Relaxed structures: Fm-3m LiBr(110) on Pnna SnWO4(010)

4 cells of LiBr(110) on 3 of SnWO4(010), with [001] along [100]; the film is strained by +2.2% and −2.9% in the plane and +0.3% along its normal. The learned potential PET-MAD placed the film on the substrate, for up to three pairs of terminations. DFT then relaxed up to 6 Å on each side of the interface, with the rest of the substrate held and the rest of the film rigid, and the same atoms of each slab alone.

The interface (40 Br, 40 Li, 96 O, 24 Sn and 24 W atoms), relaxed in r2SCAN+rVV10:
224
Lattice="0 5.5638 0 -14.9392 0 0 0 0 56" pbc="T T F"
Sn -11.176 3.904 6.917
Sn -6.196 3.904 6.917
Sn -1.216 3.904 6.917
O -10.563 2.086 7.766
O -5.584 2.086 7.766
O -0.604 2.086 7.766
O -14.474 4.723 7.814
O -9.495 4.723 7.814
O -4.515 4.723 7.814
O -12.62 0.748 8.898
O -7.641 0.748 8.898
O -2.661 0.748 8.898
O -12.192 3.66 8.854
O -7.212 3.66 8.854
O -2.232 3.66 8.854
W -11.24 1.724 9.431
W -6.26 1.724 9.431
W -1.28 1.724 9.431
W -13.705 4.558 9.473
W -8.725 4.558 9.473
W -3.746 4.558 9.473
O -10.125 0.427 10.008
O -5.145 0.427 10.008
O -0.165 0.427 10.008
O -14.679 3.183 10.04
O -9.7 3.183 10.04
O -4.72 3.183 10.04
O -11.961 2.248 11.101
O -6.981 2.248 11.101
O -2.001 2.248 11.101
O -12.951 5.019 11.164
O -7.972 5.019 11.164
O -2.992 5.019 11.164
Sn -13.553 1.391 12.332
Sn -8.573 1.391 12.332
Sn -3.593 1.391 12.332
Sn -11.346 4.173 12.332
Sn -6.366 4.173 12.332
Sn -1.387 4.173 12.332
O -11.957 0.553 13.548
O -6.977 0.553 13.548
O -1.998 0.553 13.548
O -12.942 3.335 13.548
O -7.962 3.335 13.548
O -2.982 3.335 13.548
O -9.958 2.081 14.691
O -4.978 2.081 14.691
O 0.001 2.081 14.691
O -9.961 4.863 14.691
O -4.981 4.863 14.691
O -0.001 4.863 14.691
W -11.204 0.894 15.248
W -6.225 0.894 15.248
W -1.245 0.894 15.248
W -13.694 3.675 15.248
W -8.714 3.675 15.248
W -3.735 3.675 15.248
O -12.451 2.081 15.806
O -7.471 2.081 15.806
O -2.491 2.081 15.806
O -12.448 4.863 15.806
O -7.468 4.863 15.806
O -2.488 4.863 15.806
O -10.452 0.553 16.949
O -5.472 0.553 16.949
O -0.492 0.553 16.949
O -14.447 3.335 16.949
O -9.467 3.335 16.949
O -4.487 3.335 16.949
Sn -13.836 1.391 18.165
Sn -8.856 1.391 18.165
Sn -3.877 1.391 18.165
Sn -11.063 4.173 18.165
Sn -6.083 4.173 18.165
Sn -1.103 4.173 18.165
O -10.452 2.229 19.382
O -5.472 2.229 19.382
O -0.492 2.229 19.382
O -14.447 5.011 19.382
O -9.467 5.011 19.382
O -4.487 5.011 19.382
O -12.451 0.701 20.524
O -7.471 0.701 20.524
O -2.491 0.701 20.524
O -12.448 3.483 20.524
O -7.468 3.483 20.524
O -2.488 3.483 20.524
W -11.204 1.888 21.082
W -6.225 1.888 21.082
W -1.245 1.888 21.082
W -13.694 4.67 21.082
W -8.714 4.67 21.082
W -3.735 4.67 21.082
O -9.958 0.701 21.639
O -4.978 0.701 21.639
O 0.001 0.701 21.639
O -9.961 3.483 21.639
O -4.981 3.483 21.639
O -0.001 3.483 21.639
O -11.957 2.229 22.782
O -6.977 2.229 22.782
O -1.998 2.229 22.782
O -12.942 5.011 22.782
O -7.962 5.011 22.782
O -2.982 5.011 22.782
Sn -13.553 1.391 23.999
Sn -8.573 1.391 23.999
Sn -3.593 1.391 23.999
Sn -11.346 4.173 23.999
Sn -6.366 4.173 23.999
Sn -1.387 4.173 23.999
O -11.958 0.533 25.176
O -6.976 0.53 25.175
O -1.99 0.536 25.172
O -12.927 3.307 25.243
O -7.952 3.311 25.249
O -2.969 3.31 25.237
O -10.226 2.371 26.306
O -5.244 2.372 26.299
O -0.256 2.373 26.306
O -4.835 5.122 26.345
O -14.788 5.129 26.351
O -9.814 5.129 26.357
W -11.198 0.992 26.861
W -6.206 0.987 26.858
W -1.221 0.987 26.855
W -13.653 3.819 26.909
W -8.681 3.821 26.915
W -3.696 3.819 26.904
O -2.752 1.904 27.443
O -12.724 1.906 27.462
O -7.736 1.899 27.46
O -12.299 4.822 27.456
O -7.327 4.825 27.468
O -2.343 4.826 27.453
O -5.484 0.848 28.545
O -10.501 0.845 28.56
O -0.53 0.854 28.563
O -9.347 3.426 28.576
O -4.352 3.427 28.567
O -14.321 3.451 28.576
Sn -8.75 1.606 29.364
Sn -3.735 1.617 29.368
Sn -13.739 1.652 29.4
Br -0.739 3.456 31.646
Br -11.859 3.634 31.626
Li -0.761 0.461 31.929
Li -11.926 0.641 31.859
Br -4.476 3.612 31.874
Br -8.131 3.739 31.852
Li -4.429 0.535 32.147
Li -8.125 0.666 32.09
Li -13.747 3.51 33.439
Li -10.072 3.607 33.528
Br -13.785 0.766 33.612
Li -2.538 3.471 33.575
Br -2.535 0.762 33.718
Br -10.075 0.867 33.658
Li -6.325 3.578 33.67
Br -6.295 0.859 33.774
Li -11.916 0.79 35.63
Br -11.917 3.585 35.58
Br -8.186 3.603 35.641
Br -4.425 3.582 35.649
Br -0.687 3.561 35.587
Li -8.197 0.805 35.675
Li -4.426 0.786 35.702
Li -0.674 0.775 35.656
Br -13.773 0.799 37.536
Br -10.038 0.799 37.536
Br -6.303 0.799 37.536
Br -2.569 0.799 37.536
Li -13.773 3.581 37.536
Li -10.038 3.581 37.536
Li -6.303 3.581 37.536
Li -2.569 3.581 37.536
Li -11.906 0.799 39.466
Li -8.171 0.799 39.466
Li -4.436 0.799 39.466
Li -0.701 0.799 39.466
Br -11.906 3.581 39.466
Br -8.171 3.581 39.466
Br -4.436 3.581 39.466
Br -0.701 3.581 39.466
Br -13.773 0.799 41.396
Br -10.038 0.799 41.396
Br -6.303 0.799 41.396
Br -2.569 0.799 41.396
Li -13.773 3.581 41.396
Li -10.038 3.581 41.396
Li -6.303 3.581 41.396
Li -2.569 3.581 41.396
Li -11.906 0.799 43.325
Li -8.171 0.799 43.325
Li -4.436 0.799 43.325
Li -0.701 0.799 43.325
Br -11.906 3.581 43.325
Br -8.171 3.581 43.325
Br -4.436 3.581 43.325
Br -0.701 3.581 43.325
Br -13.774 0.797 45.242
Br -10.039 0.797 45.242
Br -6.304 0.797 45.242
Br -2.569 0.797 45.242
Li -13.772 3.587 45.162
Li -10.037 3.587 45.162
Li -6.302 3.587 45.162
Li -2.567 3.587 45.162
Br -11.903 3.58 47.121
Br -8.168 3.58 47.121
Br -4.433 3.58 47.121
Br -0.699 3.58 47.121
Li -11.896 0.805 47.324
Li -8.161 0.805 47.324
Li -4.427 0.805 47.324
Li -0.692 0.805 47.324
Li -13.771 3.587 48.777
Li -10.036 3.587 48.777
Li -6.301 3.587 48.777
Li -2.566 3.587 48.777
Br -13.765 0.795 49.12
Br -10.03 0.795 49.12
Br -6.296 0.795 49.12
Br -2.561 0.795 49.12

The strained slab of Fm-3m LiBr(110) alone (40 Br and 40 Li atoms), relaxed in r2SCAN+rVV10:
80
Lattice="0 5.5638 0 -14.9392 0 0 0 0 30.72" pbc="T T F"
Br -11.907 3.579 6.673
Br -8.17 3.579 6.669
Br -4.437 3.576 6.669
Br -0.705 3.576 6.668
Li -8.17 0.524 7.039
Li -11.909 0.57 7.028
Li -4.442 1.079 7.044
Li -0.705 1.082 7.046
Li -13.773 3.586 8.468
Li -10.037 3.55 8.473
Li -6.304 3.583 8.471
Li -2.571 3.632 8.475
Br -13.775 0.794 8.674
Br -10.04 0.8 8.671
Br -6.306 0.795 8.675
Br -2.572 0.786 8.672
Li -11.903 0.822 10.633
Li -8.17 0.822 10.632
Li -4.431 0.809 10.633
Li -0.698 0.798 10.631
Br -11.905 3.577 10.553
Br -8.171 3.578 10.552
Br -4.435 3.577 10.553
Br -0.702 3.576 10.552
Br -13.771 0.798 12.469
Br -10.036 0.798 12.469
Br -6.301 0.798 12.469
Br -2.567 0.798 12.469
Li -13.771 3.58 12.469
Li -10.036 3.58 12.469
Li -6.301 3.58 12.469
Li -2.567 3.58 12.469
Li -11.904 0.798 14.398
Li -8.169 0.798 14.398
Li -4.434 0.798 14.398
Li -0.699 0.798 14.398
Br -11.904 3.58 14.398
Br -8.169 3.58 14.398
Br -4.434 3.58 14.398
Br -0.699 3.58 14.398
Br -13.771 0.798 16.328
Br -10.036 0.798 16.328
Br -6.301 0.798 16.328
Br -2.567 0.798 16.328
Li -13.771 3.58 16.328
Li -10.036 3.58 16.328
Li -6.301 3.58 16.328
Li -2.567 3.58 16.328
Li -11.904 0.798 18.258
Li -8.169 0.798 18.258
Li -4.434 0.798 18.258
Li -0.699 0.798 18.258
Br -11.904 3.58 18.258
Br -8.169 3.58 18.258
Br -4.434 3.58 18.258
Br -0.699 3.58 18.258
Li -13.77 3.585 20.094
Li -10.035 3.585 20.094
Li -6.3 3.585 20.094
Li -2.565 3.585 20.094
Br -13.772 0.795 20.174
Br -10.037 0.795 20.174
Br -6.302 0.795 20.174
Br -2.567 0.795 20.174
Br -11.901 3.578 22.054
Br -8.166 3.578 22.054
Br -4.431 3.578 22.054
Br -0.697 3.578 22.054
Li -11.894 0.803 22.257
Li -8.159 0.803 22.257
Li -4.425 0.803 22.257
Li -0.69 0.803 22.257
Li -13.769 3.586 23.709
Li -10.034 3.586 23.709
Li -6.299 3.586 23.709
Li -2.564 3.586 23.709
Br -13.763 0.794 24.052
Br -10.028 0.794 24.052
Br -6.294 0.794 24.052
Br -2.559 0.794 24.052
